Relaxed structures from a DFT study of Sb on Ge's site at the 30° Shockley partial in Ge (Fd-3m)

They can include metastable forms and reference structures, such as a clean host or a free molecule. Learned potentials proposed many of the starting structures, and made any amorphous part.

The defect in the dipole's cell (Ge575Sb, net moment 0.8 μB), relaxed in r2SCAN:
576
Lattice="21.4749 -19.7064 0.976 20.3655 19.7064 -0.8394 0 0 16.0607" pbc="T T T"
Ge 12.515 9.416 -0.336
Ge 28.771 10.256 -0.28
Ge 17.226 6.141 -0.16
Ge 26.493 6.964 -0.192
Ge 26.473 9.413 -0.198
Ge 14.856 10.225 -0.21
Ge 14.895 12.696 -0.185
Ge 21.942 2.859 -0.054
Ge 17.28 3.683 -0.092
Ge 24.243 3.686 -0.084
Ge 24.188 6.14 -0.137
Ge 19.548 6.956 -0.132
Ge 19.53 9.414 -0.145
Ge 21.849 10.232 -0.142
Ge 21.858 12.691 -0.111
Ge 17.233 13.51 -0.118
Ge 24.172 13.513 -0.14
Ge 24.21 15.97 -0.071
Ge 17.3 15.97 -0.034
Ge 19.635 16.81 -0.014
Ge 19.744 -0.418 0.085
Ge 15.2 0.403 0.075
Ge 22.042 0.404 0.059
Ge 12.935 -0.43 0.158
Ge 12.97 -2.901 0.289
Ge 26.876 -2.863 0.253
Ge 29.305 -6.969 0.417
Ge 31.488 -3.655 0.416
Ge 10.748 -6.301 0.461
Ge 31.645 -6.138 0.523
Ge 10.742 -3.895 0.461
Ge 8.411 -7.021 0.586
Ge 6.145 -2.895 0.705
Sb 34.025 -2.836 0.894
Ge 6.204 -0.411 0.88
Ge 3.948 0.428 0.979
Ge 41.301 -0.424 1.115
Ge 39.02 0.425 1.176
Ge 4.232 2.885 1.2
Ge 6.601 3.685 1.278
Ge 34.284 -0.217 1.37
Ge 6.646 6.151 1.367
Ge 34.564 3.776 1.5
Ge 34.585 6.216 1.541
Ge 8.996 6.935 1.58
Ge 11.347 10.26 1.643
Ge 32.251 3.027 1.721
Ge 13.713 6.132 1.75
Ge 29.956 7.016 1.671
Ge 29.943 9.454 1.696
Ge 9.6 -0.653 1.796
Ge 11.435 2.807 1.755
Ge 13.755 3.667 1.836
Ge 27.665 6.158 1.802
Ge 16.042 6.953 1.831
Ge 16.034 9.417 1.812
Ge 25.315 10.228 1.82
Ge 25.316 12.677 1.847
Ge 18.459 2.86 1.939
Ge 25.416 2.867 1.923
Ge 20.771 3.679 1.942
Ge 27.708 3.705 1.855
Ge 20.714 6.135 1.885
Ge 23.026 6.955 1.872
Ge 23.005 9.409 1.861
Ge 18.362 10.232 1.86
Ge 18.384 12.693 1.895
Ge 20.708 13.516 1.908
Ge 30.081 -0.388 1.999
Ge 25.548 0.411 2.011
Ge 20.763 15.975 1.987
Ge 23.083 16.807 1.962
Ge 16.286 -0.421 2.135
Ge 23.249 -0.418 2.055
Ge 11.75 0.382 2.139
Ge 18.586 0.407 2.091
Ge 18.767 -16.808 2.193
Ge 21.09 -15.984 2.171
Ge 21.138 -13.525 2.247
Ge 21.064 -3.691 2.204
Ge 16.42 -2.876 2.225
Ge 23.374 -2.872 2.206
Ge 16.527 -12.682 2.307
Ge 23.464 -12.709 2.262
Ge 16.525 -10.233 2.332
Ge 23.478 -10.248 2.292
Ge 18.837 -9.418 2.291
Ge 25.807 -9.436 2.34
Ge 18.812 -6.964 2.278
Ge 25.792 -6.972 2.318
Ge 14.173 -6.164 2.348
Ge 21.124 -6.147 2.265
Ge 14.128 -3.711 2.294
Ge 28.058 -3.684 2.31
Ge 28.121 -6.15 2.4
Ge 9.583 -3.009 2.435
Ge 30.369 -2.812 2.41
Ge 32.211 0.677 2.381
Ge 30.49 -10.285 2.509
Ge 11.896 -9.457 2.457
Ge 11.882 -7.019 2.481
Ge 32.837 -6.958 2.58
Ge 7.257 -6.217 2.613
Ge 7.28 -3.779 2.658
Ge 35.199 -6.201 2.796
Ge 7.577 0.374 2.803
Ge 35.337 -3.745 3.017
Ge 37.67 -2.885 2.975
Ge 2.834 -0.427 2.98
Ge 0.551 0.418 3.043
Ge 37.912 -0.424 3.183
Ge 35.665 0.431 3.317
Ge 7.8 2.823 3.267
Ge 35.705 2.914 3.461
Ge 10.175 6.075 3.624
Ge 33.428 7.018 3.57
Ge 10.171 3.58 3.69
Ge 31.093 3.9 3.699
Ge 31.089 6.304 3.694
Ge 12.511 6.932 3.729
Ge 12.517 9.416 3.682
Ge 28.788 10.239 3.735
Ge 26.504 6.97 3.82
Ge 26.479 9.42 3.816
Ge 14.856 10.226 3.811
Ge 14.886 12.697 3.848
Ge 14.95 2.852 3.888
Ge 28.867 2.896 3.859
Ge 17.273 3.676 3.926
Ge 24.252 3.684 3.929
Ge 17.22 6.135 3.857
Ge 24.2 6.139 3.876
Ge 19.542 6.953 3.884
Ge 19.529 9.412 3.87
Ge 21.848 10.233 3.872
Ge 21.865 12.692 3.903
Ge 17.224 13.513 3.907
Ge 24.182 13.514 3.872
Ge 24.231 15.973 3.939
Ge 28.901 0.424 3.988
Ge 21.95 2.861 3.959
Ge 17.299 15.974 4.012
Ge 19.629 16.809 4.017
Ge 19.794 -0.415 4.087
Ge 26.636 -0.414 4.07
Ge 15.074 0.4 4.124
Ge 22.091 0.407 4.061
Ge 22.221 -16.816 4.171
Ge 17.644 -15.969 4.229
Ge 24.56 -15.989 4.193
Ge 17.592 -3.695 4.231
Ge 24.549 -3.697 4.239
Ge 19.894 -2.87 4.201
Ge 12.767 -0.457 4.237
Ge 17.674 -13.514 4.295
Ge 24.618 -13.528 4.273
Ge 19.989 -12.698 4.265
Ge 26.958 -12.718 4.34
Ge 19.993 -10.241 4.295
Ge 22.313 -9.426 4.297
Ge 15.345 -6.97 4.343
Ge 22.29 -6.969 4.282
Ge 24.611 -6.155 4.309
Ge 17.65 -6.148 4.287
Ge 12.971 -2.903 4.311
Ge 26.86 -2.863 4.28
Ge 13.068 -10.259 4.433
Ge 26.983 -10.249 4.362
Ge 15.367 -9.419 4.35
Ge 29.329 -6.954 4.434
Ge 29.323 -9.437 4.487
Ge 10.7 -6.172 4.486
Ge 31.668 -6.101 4.545
Ge 10.684 -3.709 4.493
Ge 31.688 -3.609 4.463
Ge 8.408 -7.021 4.602
Ge 6.189 -2.925 4.71
Ge 6.402 -0.459 4.825
Ge 34.067 -2.846 4.926
Ge 4.101 0.407 4.943
Ge 32.306 0.649 4.939
Ge 41.237 -0.424 5.179
Ge 4.255 2.876 5.203
Ge 34.447 -0.41 5.27
Ge 38.954 0.421 5.258
Ge 6.615 3.676 5.273
Ge 6.657 6.146 5.371
Ge 34.584 3.79 5.488
Ge 32.289 3.003 5.603
Ge 34.592 6.225 5.553
Ge 9.002 6.935 5.59
Ge 29.95 7.024 5.742
Ge 29.942 9.459 5.74
Ge 11.346 10.265 5.659
Ge 11.405 2.789 5.785
Ge 13.702 6.119 5.77
Ge 27.66 6.161 5.825
Ge 16.035 6.943 5.849
Ge 16.033 9.408 5.828
Ge 25.314 10.225 5.835
Ge 30.257 -0.366 5.915
Ge 25.411 2.869 5.947
Ge 13.737 3.648 5.857
Ge 27.701 3.708 5.865
Ge 20.717 6.136 5.896
Ge 23.028 6.954 5.882
Ge 23.004 9.407 5.874
Ge 18.362 10.227 5.875
Ge 18.388 12.688 5.907
Ge 25.311 12.673 5.868
Ge 20.713 13.514 5.92
Ge 18.465 2.86 5.951
Ge 20.774 3.68 5.954
Ge 20.777 15.973 5.999
Ge 23.098 16.808 5.971
Ge 16.324 -0.422 6.1
Ge 23.222 -0.418 6.104
Ge 18.614 0.407 6.072
Ge 25.512 0.413 6.076
Ge 18.758 -16.812 6.221
Ge 21.083 -15.982 6.195
Ge 21.06 -3.692 6.223
Ge 16.424 -2.877 6.231
Ge 23.368 -2.872 6.226
Ge 21.134 -13.523 6.266
Ge 16.532 -12.677 6.318
Ge 23.461 -12.703 6.281
Ge 16.527 -10.229 6.348
Ge 23.48 -10.241 6.308
Ge 18.838 -9.416 6.308
Ge 18.81 -6.963 6.298
Ge 25.803 -6.962 6.332
Ge 21.122 -6.147 6.283
Ge 14.134 -3.714 6.314
Ge 28.099 -3.663 6.315
Ge 11.576 0.356 6.262
Ge 11.896 -9.461 6.445
Ge 25.811 -9.428 6.357
Ge 11.886 -7.025 6.444
Ge 14.178 -6.167 6.356
Ge 28.135 -6.135 6.41
Ge 30.432 -2.8 6.386
Ge 30.493 -10.285 6.523
Ge 32.839 -6.955 6.595
Ge 7.249 -6.223 6.635
Ge 9.55 -2.999 6.585
Ge 7.257 -3.787 6.706
Ge 35.184 -6.163 6.816
Ge 35.238 -3.692 6.93
Ge 2.904 -0.424 6.938
Ge 7.391 0.412 6.928
Ge 37.596 -2.883 6.99
Ge 0.62 0.419 7.014
Ge 37.747 -0.414 7.245
Ge 9.529 -0.647 7.26
Ge 7.764 2.845 7.3
Ge 35.446 0.457 7.37
Ge 35.657 2.923 7.479
Ge 10.167 6.08 7.643
Ge 33.431 7.019 7.584
Ge 10.153 3.587 7.711
Ge 31.152 3.708 7.693
Ge 31.138 6.17 7.699
Ge 12.505 6.933 7.745
Ge 12.516 9.416 7.694
Ge 26.492 6.965 7.838
Ge 26.473 9.414 7.832
Ge 14.856 10.229 7.82
Ge 28.771 10.257 7.752
Ge 14.886 12.7 7.844
Ge 29.067 0.451 7.94
Ge 14.966 2.85 7.899
Ge 28.865 2.898 7.867
Ge 17.281 3.681 7.938
Ge 24.243 3.687 7.946
Ge 17.228 6.138 7.87
Ge 24.188 6.14 7.893
Ge 19.548 6.955 7.898
Ge 19.531 9.413 7.886
Ge 21.849 10.232 7.888
Ge 21.859 12.689 7.92
Ge 17.225 13.515 7.912
Ge 24.173 13.513 7.89
Ge 21.941 2.86 7.976
Ge 17.293 15.977 7.996
Ge 24.215 15.969 7.96
Ge 19.631 16.809 8.017
Ge 19.744 -0.417 8.114
Ge 26.761 -0.41 8.052
Ge 15.2 0.403 8.105
Ge 22.041 0.405 8.089
Ge 22.237 -16.816 8.179
Ge 17.616 -15.978 8.249
Ge 24.574 -15.99 8.197
Ge 17.582 -3.693 8.248
Ge 24.562 -3.689 8.248
Ge 19.883 -2.871 8.217
Ge 12.935 -0.431 8.188
Ge 17.661 -13.52 8.313
Ge 24.626 -13.529 8.281
Ge 19.98 -12.702 8.283
Ge 26.966 -12.725 8.349
Ge 19.993 -10.243 8.31
Ge 22.313 -9.425 8.313
Ge 22.296 -6.966 8.296
Ge 17.638 -6.148 8.304
Ge 24.618 -6.149 8.322
Ge 12.97 -2.901 8.319
Ge 26.884 -2.863 8.283
Ge 26.986 -10.253 8.374
Ge 13.05 -10.241 8.45
Ge 15.36 -9.425 8.367
Ge 15.333 -6.976 8.361
Ge 29.327 -6.951 8.449
Ge 29.323 -9.436 8.5
Ge 10.748 -6.3 8.492
Ge 10.742 -3.895 8.491
Ge 31.668 -3.595 8.482
Ge 8.411 -7.02 8.617
Ge 31.661 -6.091 8.556
Ge 6.148 -2.895 8.736
Ge 34.037 -2.832 8.919
Ge 6.205 -0.411 8.91
Ge 3.95 0.428 9.009
Ge 41.298 -0.425 9.145
Ge 39.014 0.42 9.207
Ge 4.234 2.886 9.23
Ge 6.602 3.685 9.308
Ge 34.264 -0.383 9.385
Ge 6.647 6.152 9.396
Ge 34.561 3.774 9.529
Ge 34.584 6.213 9.572
Ge 8.996 6.936 9.609
Ge 32.257 3.005 9.748
Ge 29.955 7.016 9.703
Ge 29.943 9.454 9.727
Ge 11.346 10.263 9.671
Ge 9.601 -0.654 9.827
Ge 11.436 2.807 9.785
Ge 13.713 6.131 9.779
Ge 27.665 6.159 9.832
Ge 16.035 9.413 9.837
Ge 13.755 3.666 9.866
Ge 27.707 3.706 9.883
Ge 20.714 6.135 9.915
Ge 16.043 6.95 9.86
Ge 23.026 6.954 9.903
Ge 23.005 9.408 9.892
Ge 18.362 10.232 9.889
Ge 25.315 10.228 9.851
Ge 18.382 12.694 9.92
Ge 25.317 12.677 9.877
Ge 20.707 13.516 9.937
Ge 30.087 -0.389 10.035
Ge 25.546 0.412 10.039
Ge 18.46 2.86 9.97
Ge 25.415 2.868 9.952
Ge 20.771 3.679 9.973
Ge 20.765 15.974 10.012
Ge 23.085 16.807 9.991
Ge 23.248 -0.417 10.084
Ge 18.586 0.406 10.121
Ge 18.766 -16.813 10.224
Ge 21.088 -15.984 10.202
Ge 21.061 -3.691 10.232
Ge 23.371 -2.872 10.231
Ge 16.286 -0.421 10.166
Ge 11.75 0.381 10.169
Ge 21.138 -13.526 10.277
Ge 16.525 -12.683 10.338
Ge 23.464 -12.709 10.292
Ge 23.479 -10.248 10.322
Ge 18.835 -9.418 10.321
Ge 18.811 -6.964 10.308
Ge 25.794 -6.971 10.347
Ge 21.123 -6.147 10.294
Ge 14.128 -3.711 10.324
Ge 28.077 -3.682 10.334
Ge 16.42 -2.876 10.255
Ge 16.524 -10.234 10.363
Ge 25.808 -9.435 10.369
Ge 14.172 -6.164 10.379
Ge 28.122 -6.147 10.426
Ge 30.394 -2.816 10.409
Ge 32.237 0.646 10.382
Ge 30.492 -10.284 10.537
Ge 11.895 -9.456 10.488
Ge 11.882 -7.018 10.512
Ge 9.585 -3.01 10.467
Ge 32.843 -6.957 10.597
Ge 7.257 -6.216 10.644
Ge 7.281 -3.778 10.689
Ge 35.192 -6.169 10.813
Ge 7.578 0.374 10.833
Ge 35.248 -3.7 10.893
Ge 37.615 -2.894 10.986
Ge 2.834 -0.427 11.01
Ge 0.551 0.418 11.071
Ge 37.896 -0.435 11.207
Ge 35.641 0.406 11.305
Ge 7.801 2.823 11.297
Ge 35.699 2.891 11.48
Ge 33.427 7.018 11.597
Ge 10.172 3.58 11.719
Ge 31.096 3.89 11.722
Ge 10.175 6.075 11.653
Ge 31.091 6.296 11.722
Ge 12.516 9.415 11.708
Ge 12.511 6.931 11.758
Ge 26.479 9.42 11.846
Ge 14.856 10.224 11.831
Ge 28.788 10.239 11.766
Ge 14.885 12.693 11.848
Ge 14.951 2.852 11.918
Ge 28.865 2.898 11.887
Ge 17.22 6.135 11.887
Ge 24.2 6.139 11.906
Ge 19.542 6.953 11.914
Ge 26.504 6.97 11.85
Ge 19.529 9.412 11.899
Ge 21.848 10.233 11.902
Ge 21.865 12.692 11.931
Ge 17.221 13.513 11.932
Ge 24.182 13.514 11.903
Ge 28.894 0.428 12.01
Ge 21.95 2.861 11.989
Ge 17.273 3.676 11.957
Ge 24.252 3.684 11.959
Ge 17.29 15.975 12.007
Ge 24.231 15.973 11.969
Ge 19.623 16.808 12.035
Ge 19.793 -0.415 12.117
Ge 26.631 -0.412 12.098
Ge 22.091 0.407 12.091
Ge 22.221 -16.817 12.2
Ge 24.56 -15.989 12.223
Ge 19.894 -2.87 12.231
Ge 15.074 0.4 12.154
Ge 17.635 -15.977 12.256
Ge 17.671 -13.52 12.324
Ge 24.618 -13.528 12.303
Ge 19.986 -12.701 12.295
Ge 19.991 -10.243 12.324
Ge 22.311 -9.428 12.326
Ge 22.288 -6.97 12.311
Ge 24.608 -6.156 12.336
Ge 17.65 -6.149 12.317
Ge 17.592 -3.695 12.261
Ge 24.543 -3.699 12.261
Ge 12.972 -2.903 12.342
Ge 26.851 -2.863 12.292
Ge 12.767 -0.457 12.267
Ge 26.958 -12.719 12.369
Ge 26.982 -10.25 12.391
Ge 15.367 -9.419 12.38
Ge 15.345 -6.97 12.373
Ge 13.067 -10.259 12.463
Ge 29.321 -9.439 12.515
Ge 29.327 -6.956 12.46
Ge 10.7 -6.171 12.517
Ge 10.685 -3.709 12.525
Ge 31.675 -3.61 12.478
Ge 8.408 -7.021 12.633
Ge 31.665 -6.102 12.559
Ge 6.189 -2.925 12.741
Ge 34.062 -2.846 12.879
Ge 6.402 -0.459 12.856
Ge 32.303 0.642 12.949
Ge 4.1 0.407 12.973
Ge 41.234 -0.426 13.204
Ge 4.254 2.876 13.233
Ge 34.441 -0.417 13.283
Ge 38.95 0.419 13.274
Ge 6.615 3.675 13.303
Ge 6.655 6.145 13.4
Ge 34.582 3.787 13.504
Ge 32.289 2.993 13.629
Ge 34.59 6.222 13.578
Ge 9.001 6.933 13.62
Ge 11.344 10.258 13.687
Ge 11.404 2.79 13.816
Ge 13.701 6.12 13.799
Ge 29.951 7.021 13.768
Ge 29.943 9.457 13.769
Ge 30.248 -0.353 13.936
Ge 13.737 3.649 13.887
Ge 27.701 3.709 13.893
Ge 20.717 6.136 13.927
Ge 27.66 6.161 13.855
Ge 16.034 6.945 13.878
Ge 23.028 6.954 13.913
Ge 16.031 9.411 13.853
Ge 23.004 9.407 13.905
Ge 18.362 10.227 13.904
Ge 25.314 10.225 13.866
Ge 18.388 12.688 13.931
Ge 25.31 12.673 13.898
Ge 20.713 13.514 13.949
Ge 18.464 2.861 13.982
Ge 25.411 2.869 13.977
Ge 20.774 3.68 13.985
Ge 20.771 15.973 14.021
Ge 23.094 16.808 13.998
Ge 16.324 -0.422 14.13
Ge 23.221 -0.419 14.134
Ge 18.614 0.407 14.103
Ge 25.509 0.414 14.105
Ge 18.756 -16.813 14.246
Ge 21.081 -15.984 14.223
Ge 21.132 -13.525 14.295
Ge 16.531 -12.679 14.345
Ge 23.458 -12.705 14.311
Ge 23.477 -10.244 14.338
Ge 18.837 -9.417 14.338
Ge 18.81 -6.964 14.328
Ge 21.122 -6.148 14.313
Ge 14.135 -3.714 14.345
Ge 21.06 -3.692 14.252
Ge 28.061 -3.673 14.332
Ge 16.426 -2.877 14.261
Ge 23.368 -2.873 14.253
Ge 11.576 0.356 14.292
Ge 16.526 -10.231 14.377
Ge 25.807 -9.432 14.386
Ge 25.796 -6.967 14.36
Ge 14.179 -6.167 14.386
Ge 28.127 -6.143 14.433
Ge 30.377 -2.793 14.365
Ge 11.896 -9.461 14.475
Ge 11.887 -7.025 14.475
Ge 30.49 -10.288 14.551
Ge 32.83 -6.962 14.609
Ge 9.55 -2.998 14.615
Ge 7.249 -6.223 14.665
Ge 7.257 -3.787 14.737
Ge 35.188 -6.209 14.831
Ge 35.305 -3.747 14.81
Ge 37.631 -2.88 15.007
Ge 2.903 -0.424 14.967
Ge 0.618 0.417 15.04
Ge 7.391 0.412 14.958
Ge 9.529 -0.647 15.29
Ge 37.757 -0.41 15.272
Ge 7.764 2.845 15.331
Ge 35.463 0.475 15.361
Ge 35.66 2.94 15.5
Ge 33.432 7.017 15.612
Ge 10.153 3.587 15.742
Ge 31.152 3.708 15.717
Ge 10.166 6.08 15.674
Ge 31.138 6.17 15.727
Ge 12.505 6.933 15.776
Ge 14.966 2.851 15.93
Ge 28.864 2.9 15.896
Ge 29.062 0.454 15.965
Ge 26.758 -0.41 16.081
Ge 22.235 -16.817 16.208
Ge 24.572 -15.992 16.227
Ge 19.886 -2.872 16.248
Ge 17.622 -15.973 16.275
Ge 17.663 -13.516 16.342
Ge 24.623 -13.532 16.31
Ge 19.982 -12.7 16.312
Ge 19.993 -10.242 16.34
Ge 22.313 -9.426 16.343
Ge 22.295 -6.967 16.326
Ge 17.639 -6.148 16.335
Ge 17.584 -3.693 16.279
Ge 24.556 -3.69 16.279
Ge 26.962 -12.731 16.379
Ge 26.978 -10.261 16.404
Ge 15.361 -9.426 16.397
Ge 15.334 -6.976 16.391
Ge 24.617 -6.15 16.352
Ge 13.051 -10.243 16.479
Ge 29.315 -9.451 16.53
